Relaxed structures: P21/m Y2S3(10-1) on Pc Ag2ZnSiS4(010)

2 cells of Y2S3(10-1) on 3 of Ag2ZnSiS4(010), with [010] along [101]; the film is strained by +1.5% and −2.2% in the plane and +0.2% along its normal. The learned potential PET-MAD placed the film on the substrate, for up to three pairs of terminations. DFT then relaxed up to 6 Å on each side of the interface, with the rest of the substrate held and the rest of the film rigid, and the same atoms of each slab alone.

The interface (36 Ag, 144 S, 18 Si, 48 Y and 18 Zn atoms), relaxed in r2SCAN+rVV10:
264
Lattice="-0.0649 7.8577 0 -19.2062 0 0 0 0 53.76" pbc="T T F"
S -15.513 6.219 7.414
S -9.111 6.219 7.414
S -2.709 6.219 7.414
S -15.165 1.838 7.739
S -8.763 1.838 7.739
S -2.361 1.838 7.739
S -18.124 0.064 8.341
S -11.722 0.064 8.341
S -5.319 0.064 8.341
Ag -13.276 5.83 8.294
Ag -6.874 5.83 8.294
Ag -0.472 5.83 8.294
Zn -13.05 1.883 8.479
Zn -6.648 1.883 8.479
Zn -0.246 1.883 8.479
Si -15.968 0.031 8.554
Si -9.566 0.031 8.554
Si -3.163 0.031 8.554
Ag -15.856 4.118 8.767
Ag -9.454 4.118 8.767
Ag -3.052 4.118 8.767
S -18.459 3.829 9.112
S -12.057 3.829 9.112
S -5.655 3.829 9.112
S -15.418 7.838 10.64
S -9.016 7.838 10.64
S -2.614 7.838 10.64
Ag -12.869 7.834 10.695
Ag -6.467 7.834 10.695
Ag -0.065 7.834 10.695
Si -19.198 3.986 11.117
Si -12.796 3.986 11.117
Si -6.394 3.986 11.117
S -14.927 4.074 11.187
S -8.525 4.074 11.187
S -2.123 4.074 11.187
S -18.355 5.757 11.942
S -11.953 5.757 11.942
S -5.551 5.757 11.942
Zn -16.015 5.993 11.892
Zn -9.613 5.993 11.892
Zn -3.211 5.993 11.892
Ag -16.12 1.981 11.951
Ag -9.718 1.981 11.951
Ag -3.316 1.981 11.951
S -18.611 2.172 12.087
S -12.209 2.172 12.087
S -5.807 2.172 12.087
S -15.428 6.128 14.164
S -9.026 6.128 14.164
S -2.624 6.128 14.164
S -15.152 1.79 14.321
S -8.75 1.79 14.321
S -2.348 1.79 14.321
Zn -12.828 2.027 14.337
Zn -6.426 2.027 14.337
Zn -0.024 2.027 14.337
Ag -12.945 5.905 14.298
Ag -6.543 5.905 14.298
Ag -0.141 5.905 14.298
S -18.115 0.139 15.089
S -11.713 0.139 15.089
S -5.311 0.139 15.089
Si -15.989 0.037 15.188
Si -9.587 0.037 15.188
Si -3.185 0.037 15.188
Ag -16.037 3.929 15.392
Ag -9.635 3.929 15.392
Ag -3.233 3.929 15.392
S -18.558 3.872 15.564
S -12.156 3.872 15.564
S -5.754 3.872 15.564
S -15.39 7.801 17.215
S -8.988 7.801 17.215
S -2.586 7.801 17.215
Ag -12.804 0 17.387
Ag -6.402 0 17.387
Ag 0 0 17.387
Si -19.223 3.966 17.591
Si -12.821 3.966 17.591
Si -6.419 3.966 17.591
S -14.947 4.068 17.69
S -8.544 4.068 17.69
S -2.143 4.068 17.69
Zn -16.061 5.955 18.442
Zn -9.659 5.955 18.442
Zn -3.257 5.955 18.442
Ag -16.114 1.976 18.481
Ag -9.712 1.976 18.481
Ag -3.31 1.976 18.481
S -18.385 5.719 18.458
S -11.983 5.719 18.458
S -5.581 5.719 18.458
S -18.596 2.199 18.615
S -12.195 2.199 18.615
S -5.792 2.199 18.615
S -9.059 6.036 20.728
S -2.632 6.146 20.668
S -15.378 6.186 20.69
S -2.373 1.819 20.822
S -15.089 1.853 20.818
Zn -0.056 2.037 20.819
Ag -6.553 5.86 20.844
Ag -0.167 5.993 20.794
S -8.76 1.763 20.87
Zn -6.429 2.008 20.891
Zn -12.74 2.06 20.915
Ag -12.894 5.863 20.867
S -18.056 0.192 21.521
S -5.344 0.109 21.645
Si -15.917 0.107 21.705
S -11.698 0.124 21.677
Si -3.221 0.061 21.671
Ag -3.462 3.944 21.705
Si -9.635 7.841 21.719
S -18.501 3.91 21.915
Ag -15.945 3.963 21.926
Ag -9.541 3.808 22.249
S -5.898 3.827 22.236
S -12.084 3.887 22.186
Ag -0.158 7.379 23.589
S -2.554 0.003 23.689
S -15.306 0.127 23.743
S -8.893 7.679 23.738
Si -0.143 3.838 23.839
S -2.214 4.182 23.93
Ag -12.686 0.119 24.097
Ag -6.314 7.522 24.057
S -14.918 4.325 24.197
Si -12.781 4.007 24.252
Si -6.341 3.676 24.355
Zn -9.783 5.671 24.393
Ag -10.144 1.768 24.609
S -8.502 3.799 24.633
S -18.823 1.995 24.808
Ag -16.172 2.206 24.891
S -18.404 5.45 24.961
Zn -3.275 6.016 24.976
Ag -3.236 2.099 25.052
S -11.916 5.763 25.116
Zn -15.933 6.169 25.087
S -5.754 1.872 25.262
S -5.517 5.438 25.298
S -12.39 2.304 25.404
Y -0.104 7.318 26.881
S -2.822 7.154 26.984
Y -0.038 3.408 27.129
S -16.414 7.259 27.073
S -16.418 3.373 27.241
S -2.747 3.314 27.311
Y -4.462 1.396 28.138
Y -4.477 5.254 28.22
S -6.268 7.245 28.512
S -6.245 3.31 28.612
S -19.114 1.321 28.653
S -19.174 5.485 28.683
Y -16.314 1.417 29
Y -16.369 5.328 29.025
S -10.905 3.383 29.712
S -10.926 7.313 29.7
Y -8.325 3.388 30.322
Y -8.329 7.319 30.285
S -2.943 1.38 30.497
S -2.95 5.331 30.527
S -17.286 3.365 30.669
S -17.265 7.309 30.675
S -14.317 1.427 30.843
S -14.351 5.345 30.849
Y -19.164 1.395 31.42
Y -11.629 1.415 31.408
Y -19.202 5.337 31.432
Y -11.662 5.346 31.407
S -8.951 1.407 31.885
S -8.984 5.365 31.883
S -6.222 3.388 32.128
S -6.249 7.316 32.11
Y -3.541 3.351 32.229
Y -3.575 7.29 32.244
Y -15.152 3.379 32.588
Y -15.177 7.309 32.587
S -0.915 3.353 32.965
S -0.941 7.292 32.976
S -17.123 1.407 33.324
S -12.36 3.38 33.322
S -17.155 5.336 33.324
S -12.392 7.308 33.322
Y -7.003 1.416 33.757
Y -7.035 5.345 33.757
S -4.071 1.406 34.168
S -4.103 5.334 34.168
Y -18.131 3.363 35.044
Y -18.164 7.292 35.044
S -9.502 1.399 35.074
S -9.534 5.327 35.074
S -15.153 3.382 35.325
S -15.186 7.311 35.325
Y -11.176 3.35 35.8
Y -11.209 7.279 35.8
S -6.743 3.381 35.873
S -6.776 7.31 35.873
Y -3.988 3.355 36.157
Y -4.02 7.283 36.157
S -1.356 3.377 36.338
S -1.389 7.306 36.338
S -17.834 1.4 36.902
S -17.866 5.329 36.902
Y -15.201 1.42 37.082
Y -15.234 5.349 37.082
S -12.447 1.391 37.367
Y -8.012 1.426 37.44
S -12.479 5.319 37.367
Y -8.044 5.355 37.44
S -4.038 1.393 37.915
S -4.071 5.321 37.915
Y -1.058 1.414 38.197
S -9.69 3.379 38.161
Y -1.09 5.343 38.197
S -9.722 7.308 38.161
S -15.123 3.369 39.071
S -15.155 7.298 39.071
Y -12.187 3.361 39.482
Y -12.22 7.29 39.482
S -6.835 1.398 39.919
S -2.065 3.37 39.913
S -6.867 5.327 39.919
S -2.098 7.299 39.913
S -18.361 1.413 40.312
S -18.394 5.342 40.312
Y -4.057 1.404 40.708
Y -4.089 5.333 40.708
Y -15.69 1.409 40.964
Y -15.723 5.337 40.964
S -13.018 1.388 41.103
S -13.051 5.317 41.103
S -10.293 3.359 41.391
S -10.326 7.288 41.391
Y -7.579 3.363 41.844
Y -0.1 3.373 41.796
Y -7.612 7.292 41.844
Y -0.132 7.302 41.796
S -4.859 3.364 42.463
S -4.891 7.292 42.463
S -1.958 1.409 42.651
S -16.329 3.371 42.669
S -1.99 5.338 42.651
S -16.361 7.3 42.669
Y -10.965 1.393 42.967
Y -10.997 5.321 42.967
S -8.354 1.396 43.511
S -8.386 5.324 43.511
Y -2.763 3.372 44.41
Y -2.796 7.301 44.41
S -19.138 3.401 44.513
S -19.17 7.33 44.513
S -13.125 1.465 44.671
S -13.158 5.394 44.671
Y -14.963 3.412 45.003
Y -14.995 7.341 45.003
Y -18.952 1.437 46.086
Y -18.985 5.366 46.086
S -2.426 1.409 46.258
S -2.458 5.338 46.258
S -16.348 1.434 46.358
S -16.38 5.363 46.358

The strained slab of P21/m Y2S3(10-1) alone (72 S and 48 Y atoms), relaxed in r2SCAN+rVV10:
120
Lattice="-0.0649 7.8577 0 -19.2062 0 0 0 0 33.6" pbc="T T F"
S -2.897 3.339 7.075
S -2.928 7.267 7.075
S -16.831 3.372 7.212
S -16.856 7.301 7.211
Y -0.294 3.348 7.388
Y -0.322 7.277 7.368
Y -4.284 1.363 8.412
Y -4.316 5.293 8.411
S -6.13 3.309 8.74
S -6.163 7.238 8.74
S -0.116 1.377 8.961
S -0.149 5.322 8.96
Y -16.485 1.41 9.057
Y -16.517 5.341 9.057
S -10.888 3.382 9.892
S -10.92 7.311 9.892
Y -8.279 3.383 10.456
Y -8.312 7.312 10.456
S -2.922 1.406 10.755
S -17.315 3.371 10.816
S -2.955 5.334 10.755
S -17.343 7.3 10.819
S -14.377 1.419 10.953
S -14.409 5.347 10.953
Y -11.652 1.415 11.57
Y -11.685 5.344 11.57
Y -19.167 1.403 11.688
Y -19.199 5.333 11.688
S -8.947 1.417 12.036
S -8.98 5.345 12.036
S -6.227 3.389 12.305
S -6.259 7.318 12.305
Y -3.566 3.367 12.453
Y -3.599 7.296 12.453
Y -15.165 3.378 12.721
Y -15.196 7.307 12.721
S -0.939 3.361 13.202
S -0.972 7.29 13.202
S -17.14 1.41 13.505
S -12.377 3.382 13.503
S -17.173 5.339 13.505
S -12.41 7.311 13.503
Y -7.02 1.418 13.938
Y -7.053 5.347 13.938
S -4.088 1.408 14.348
S -4.121 5.337 14.348
Y -18.149 3.366 15.224
Y -18.181 7.295 15.224
S -9.519 1.401 15.255
S -9.552 5.33 15.255
S -15.171 3.385 15.506
S -15.204 7.314 15.506
Y -11.194 3.352 15.98
Y -11.226 7.281 15.98
S -6.761 3.384 16.053
S -6.793 7.313 16.053
Y -4.005 3.357 16.338
Y -4.038 7.286 16.338
S -1.374 3.379 16.518
S -1.406 7.308 16.518
S -17.851 1.403 17.082
S -17.884 5.332 17.082
Y -15.219 1.422 17.262
Y -15.251 5.351 17.262
S -12.464 1.393 17.547
S -12.497 5.322 17.547
Y -8.03 1.428 17.62
Y -8.062 5.357 17.62
S -4.056 1.395 18.095
S -4.088 5.324 18.095
S -9.707 3.381 18.342
S -9.74 7.31 18.342
Y -1.075 1.416 18.377
Y -1.108 5.345 18.377
S -15.14 3.371 19.251
S -15.172 7.3 19.251
Y -12.205 3.363 19.662
Y -12.237 7.292 19.662
S -6.852 1.4 20.099
S -2.083 3.372 20.094
S -6.885 5.329 20.099
S -2.115 7.301 20.094
S -18.379 1.416 20.493
S -18.411 5.345 20.493
Y -4.074 1.407 20.888
Y -4.107 5.335 20.888
Y -15.708 1.411 21.145
Y -15.74 5.34 21.145
S -13.036 1.391 21.284
S -13.068 5.32 21.284
S -10.311 3.361 21.571
S -10.343 7.29 21.571
Y -7.597 3.366 22.025
Y -0.117 3.376 21.976
Y -7.629 7.294 22.025
Y -0.15 7.304 21.976
S -4.876 3.366 22.644
S -4.909 7.295 22.644
S -1.976 1.412 22.832
S -16.346 3.373 22.849
S -2.008 5.341 22.832
S -16.379 7.302 22.849
Y -10.982 1.395 23.148
Y -11.015 5.324 23.148
S -8.371 1.398 23.691
S -8.404 5.327 23.691
Y -2.781 3.375 24.591
Y -2.813 7.304 24.591
S -19.155 3.403 24.693
S -19.188 7.332 24.693
S -13.143 1.468 24.851
S -13.175 5.397 24.851
Y -14.98 3.414 25.184
Y -15.013 7.343 25.184
Y -18.97 1.44 26.267
Y -19.002 5.369 26.267
S -2.443 1.411 26.439
S -2.476 5.34 26.439
S -16.365 1.436 26.539
S -16.398 5.365 26.539

The interface (36 Ag, 144 S, 18 Si, 48 Y and 18 Zn atoms), relaxed in r2SCAN+rVV10:
264
Lattice="-0.0649 7.8577 0 -19.2062 0 0 0 0 56" pbc="T T F"
S -15.513 6.219 7.558
S -9.111 6.219 7.558
S -2.709 6.219 7.558
S -15.165 1.838 7.882
S -8.763 1.838 7.882
S -2.361 1.838 7.882
Ag -13.276 5.83 8.438
Ag -6.874 5.83 8.438
Ag -0.472 5.83 8.438
S -18.124 0.064 8.485
S -11.722 0.064 8.485
S -5.319 0.064 8.485
Zn -13.05 1.883 8.623
Zn -6.648 1.883 8.623
Zn -0.246 1.883 8.623
Si -15.968 0.031 8.698
Si -9.566 0.031 8.698
Si -3.163 0.031 8.698
Ag -15.856 4.118 8.911
Ag -9.454 4.118 8.911
Ag -3.052 4.118 8.911
S -18.459 3.829 9.256
S -12.057 3.829 9.256
S -5.655 3.829 9.256
S -15.418 7.838 10.784
Ag -12.869 7.834 10.839
S -9.016 7.838 10.784
Ag -6.467 7.834 10.839
S -2.614 7.838 10.784
Ag -0.065 7.834 10.839
Si -19.198 3.986 11.261
Si -12.796 3.986 11.261
Si -6.394 3.986 11.261
S -14.927 4.074 11.33
S -8.525 4.074 11.33
S -2.123 4.074 11.33
Zn -16.015 5.993 12.036
Zn -9.613 5.993 12.036
Zn -3.211 5.993 12.036
Ag -16.12 1.981 12.095
Ag -9.718 1.981 12.095
Ag -3.316 1.981 12.095
S -18.355 5.757 12.086
S -11.953 5.757 12.086
S -5.551 5.757 12.086
S -18.611 2.172 12.231
S -12.209 2.172 12.231
S -5.807 2.172 12.231
S -15.428 6.128 14.308
S -9.026 6.128 14.308
S -2.624 6.128 14.308
Ag -12.945 5.905 14.441
Ag -6.543 5.905 14.441
Ag -0.141 5.905 14.441
S -15.152 1.79 14.464
S -8.75 1.79 14.464
S -2.348 1.79 14.464
Zn -12.828 2.027 14.48
Zn -6.426 2.027 14.48
Zn -0.024 2.027 14.48
S -18.115 0.139 15.232
S -11.713 0.139 15.232
S -5.311 0.139 15.232
Si -15.989 0.037 15.332
Si -9.587 0.037 15.332
Si -3.185 0.037 15.332
Ag -16.037 3.929 15.536
Ag -9.635 3.929 15.536
Ag -3.233 3.929 15.536
S -18.558 3.872 15.708
S -12.156 3.872 15.708
S -5.754 3.872 15.708
S -15.39 7.801 17.358
S -8.988 7.801 17.358
S -2.586 7.801 17.358
Ag -12.804 0 17.53
Ag -6.402 0 17.53
Ag 0 0 17.53
Si -19.223 3.966 17.734
Si -12.821 3.966 17.734
Si -6.419 3.966 17.734
S -14.947 4.068 17.834
S -8.544 4.068 17.834
S -2.143 4.068 17.834
Ag -16.114 1.976 18.625
Ag -9.712 1.976 18.625
Ag -3.31 1.976 18.625
S -18.385 5.719 18.602
S -11.983 5.719 18.602
S -5.581 5.719 18.602
Zn -16.061 5.955 18.586
Zn -9.659 5.955 18.586
Zn -3.257 5.955 18.586
S -18.596 2.199 18.759
S -12.195 2.199 18.759
S -5.792 2.199 18.759
S -15.425 6.147 20.799
S -9.012 6.116 20.836
S -15.12 1.799 20.941
Ag -0.147 5.97 20.949
S -2.647 6.078 20.861
S -8.712 1.823 20.987
S -2.36 1.814 21.017
Zn -6.379 2.049 21.041
Zn -12.775 2.056 21.028
Zn -0.024 2.051 21.015
Ag -12.947 5.923 20.984
Ag -6.524 5.895 20.986
Si -3.174 0.027 21.838
Si -15.972 0.063 21.816
S -11.684 0.145 21.755
Si -9.556 0.056 21.825
S -5.298 0.133 21.803
S -18.117 0.174 21.779
Ag -16.204 3.917 21.818
S -12.065 3.906 22.182
Ag -9.539 3.917 22.239
S -18.685 3.915 22.316
S -5.773 3.889 22.324
Ag -3.234 3.887 22.294
S -15.364 7.835 23.815
S -8.903 7.757 23.842
S -2.499 7.714 23.861
S -14.93 4.101 24.016
Ag -19.126 7.661 24.119
Ag -6.266 0.134 24.224
Ag -12.722 0.185 24.17
Si -12.792 3.976 24.221
Si -6.411 3.935 24.406
Si -0.056 3.865 24.374
Zn -9.905 5.799 24.454
Zn -3.513 5.771 24.497
S -8.563 3.983 24.619
Ag -3.658 1.839 24.706
Ag -10.046 1.897 24.663
S -2.176 3.939 24.691
Ag -16.179 2.058 24.848
Zn -15.88 5.901 24.964
S -12.045 5.778 25.115
S -18.304 5.57 25.312
S -5.613 5.739 25.254
S -18.688 2.074 25.356
S -12.306 2.331 25.414
S -5.893 2.259 25.545
S -15.375 6.457 27.108
S -15.359 2.528 27.197
Y -17.979 2.507 28.056
Y -18.073 6.376 28.075
S -11.777 0.549 28.661
Y -14.475 0.58 28.7
Y -14.498 4.471 28.709
S -11.806 4.48 28.687
S -17.159 0.513 29.497
S -0.948 2.497 29.466
S -1.025 6.412 29.452
S -17.171 4.49 29.551
Y -11.42 2.516 30.391
Y -11.462 6.449 30.394
S -14.234 2.517 30.671
S -14.275 6.452 30.653
Y -0.256 0.534 31.214
Y -0.295 4.457 31.233
S -8.862 2.509 31.419
S -8.896 6.438 31.418
S -4.481 0.554 31.777
S -4.511 4.483 31.778
Y -7.201 0.553 32.35
Y -7.232 4.482 32.349
S -11.798 0.54 32.447
S -11.832 4.47 32.449
Y -14.575 0.559 32.636
Y -14.608 4.49 32.635
S -17.233 0.546 32.813
S -17.268 4.474 32.825
S -0.923 2.488 33.067
S -0.958 6.426 33.059
Y -3.631 2.522 33.382
Y -3.664 6.452 33.382
Y -10.566 2.5 33.973
S -6.283 2.522 34.034
Y -10.598 6.428 33.973
S -6.316 6.45 34.034
S -14.605 2.528 34.373
S -14.638 6.457 34.373
S -8.953 0.542 34.62
S -8.986 4.471 34.62
Y -17.586 2.507 34.655
Y -17.618 6.436 34.655
S -3.521 0.552 35.529
S -3.553 4.481 35.529
Y -6.456 0.56 35.94
Y -6.489 4.489 35.94
S -16.578 0.551 36.372
S -11.808 2.523 36.377
S -16.61 4.48 36.372
S -11.841 6.452 36.377
S -0.282 2.507 36.771
S -0.315 6.436 36.771
Y -14.673 2.513 37.133
Y -14.705 6.442 37.133
Y -2.9 2.505 37.454
Y -2.933 6.434 37.454
S -5.633 2.526 37.564
S -5.666 6.455 37.564
S -8.355 0.541 37.948
S -8.388 4.47 37.948
Y -11.089 0.558 38.06
Y -11.122 4.487 38.06
Y -18.523 0.549 38.379
Y -18.556 4.478 38.379
S -13.707 0.554 38.743
S -13.74 4.483 38.743
S -2.176 0.541 39.137
S -16.619 2.514 39.139
S -2.209 4.47 39.137
S -16.652 6.442 39.139
Y -7.533 2.505 39.572
Y -7.566 6.434 39.572
S -10.465 2.515 39.982
S -10.498 6.444 39.982
Y -15.611 0.558 40.858
S -5.034 2.522 40.889
Y -15.643 4.486 40.858
S -5.067 6.451 40.889
S -18.588 0.539 41.14
S -18.621 4.468 41.14
S -7.773 0.544 41.608
Y -3.338 0.562 41.57
S -7.805 4.473 41.608
Y -3.371 4.491 41.57
Y -10.532 0.561 42.071
Y -10.564 4.49 42.071
S -13.151 0.564 42.282
S -13.183 4.493 42.282
S -15.869 2.518 42.667
S -15.901 6.447 42.667
Y -18.496 2.508 42.917
Y -18.529 6.437 42.917
Y -6.589 2.512 43.103
S -2.142 2.523 43.064
Y -6.622 6.441 43.103
S -2.175 6.452 43.064
S -10.275 2.526 43.784
S -10.307 6.455 43.784
S -5.036 0.556 44.099
S -5.068 4.485 44.099
Y -13.343 2.529 44.177
Y -13.376 6.458 44.177
S -18.915 0.547 44.882
S -18.948 4.476 44.882
Y -2.427 0.539 45.175
Y -2.459 4.468 45.175
S -16.063 2.523 45.771
S -16.095 6.452 45.771
S -12.958 0.57 46.021
S -12.991 4.499 46.021
Y -18.586 2.51 46.932
S -2.107 2.505 46.88
Y -18.618 6.439 46.932
S -2.139 6.434 46.88
Y -15.258 0.565 47.157
Y -15.29 4.494 47.157
S -17.626 0.554 48.449
S -17.659 4.483 48.449

The strained slab of P21/m Y2S3(10-1) alone (72 S and 48 Y atoms), relaxed in r2SCAN+rVV10:
120
Lattice="-0.0649 7.8577 0 -19.2062 0 0 0 0 34.56" pbc="T T F"
S -15.431 2.506 6.578
S -15.463 6.436 6.578
Y -17.796 2.492 7.806
Y -17.828 6.421 7.806
Y -14.444 0.549 8.114
Y -14.477 4.478 8.114
S -11.759 0.555 8.168
S -11.791 4.484 8.168
S -0.878 2.484 8.984
S -0.911 6.413 8.984
S -17.021 0.534 9.235
S -17.054 4.463 9.234
Y -11.428 2.521 9.896
Y -11.46 6.45 9.896
S -14.204 2.514 10.148
S -14.236 6.443 10.148
Y -0.269 0.527 10.804
Y -0.302 4.456 10.804
S -8.871 2.507 10.955
S -8.904 6.436 10.955
S -4.489 0.553 11.316
S -4.522 4.481 11.317
Y -7.221 0.552 11.885
Y -7.254 4.481 11.885
S -11.802 0.54 11.965
S -11.835 4.469 11.965
Y -14.575 0.557 12.13
Y -14.607 4.486 12.13
S -17.253 0.544 12.382
S -17.285 4.473 12.382
S -0.951 2.489 12.601
S -0.984 6.418 12.601
Y -3.661 2.521 12.925
Y -3.693 6.45 12.926
Y -10.582 2.498 13.499
Y -10.615 6.427 13.499
S -6.302 2.52 13.569
S -6.335 6.449 13.569
S -14.618 2.526 13.906
S -14.65 6.455 13.906
S -8.966 0.54 14.152
Y -17.599 2.505 14.188
S -8.999 4.469 14.152
Y -17.631 6.434 14.188
S -3.534 0.55 15.062
S -3.566 4.479 15.062
Y -6.469 0.558 15.473
Y -6.502 4.487 15.473
S -16.591 0.549 15.905
S -11.821 2.521 15.91
S -16.624 4.478 15.905
S -11.854 6.45 15.91
S -0.295 2.506 16.303
S -0.328 6.434 16.303
Y -14.686 2.511 16.666
Y -14.718 6.44 16.666
Y -2.913 2.503 16.987
Y -2.946 6.432 16.987
S -5.647 2.524 17.096
S -5.679 6.453 17.096
S -8.368 0.539 17.481
S -8.401 4.468 17.481
Y -11.102 0.556 17.593
Y -11.135 4.485 17.593
Y -18.536 0.547 17.911
Y -18.569 4.476 17.911
S -13.72 0.552 18.276
S -13.753 4.481 18.276
S -2.189 0.539 18.669
S -16.632 2.512 18.671
S -2.222 4.468 18.669
S -16.665 6.441 18.671
Y -7.546 2.503 19.104
Y -7.579 6.432 19.104
S -10.478 2.514 19.515
S -10.511 6.442 19.515
Y -15.624 0.556 20.391
S -5.047 2.521 20.421
Y -15.656 4.485 20.391
S -5.08 6.449 20.421
S -18.602 0.537 20.672
S -18.634 4.466 20.672
S -7.786 0.542 21.14
Y -3.351 0.56 21.103
S -7.818 4.471 21.14
Y -3.384 4.489 21.103
Y -10.545 0.559 21.603
Y -10.577 4.488 21.603
S -13.164 0.562 21.814
S -13.196 4.491 21.814
S -15.882 2.517 22.2
S -15.914 6.446 22.2
Y -18.509 2.506 22.45
Y -18.542 6.435 22.45
Y -6.602 2.51 22.636
S -2.155 2.521 22.596
Y -6.635 6.439 22.636
S -2.188 6.45 22.596
S -10.288 2.525 23.317
S -10.32 6.454 23.317
S -5.049 0.554 23.631
S -5.081 4.483 23.631
Y -13.356 2.527 23.71
Y -13.389 6.456 23.71
S -18.928 0.546 24.414
S -18.961 4.474 24.414
Y -2.44 0.537 24.707
Y -2.472 4.466 24.707
S -16.076 2.521 25.303
S -16.108 6.45 25.303
S -12.971 0.569 25.553
S -13.004 4.497 25.553
S -2.12 2.503 26.413
S -2.152 6.432 26.413
Y -18.599 2.508 26.464
Y -18.631 6.437 26.464
Y -15.271 0.563 26.689
Y -15.303 4.492 26.689
S -17.639 0.552 27.981
S -17.672 4.481 27.981
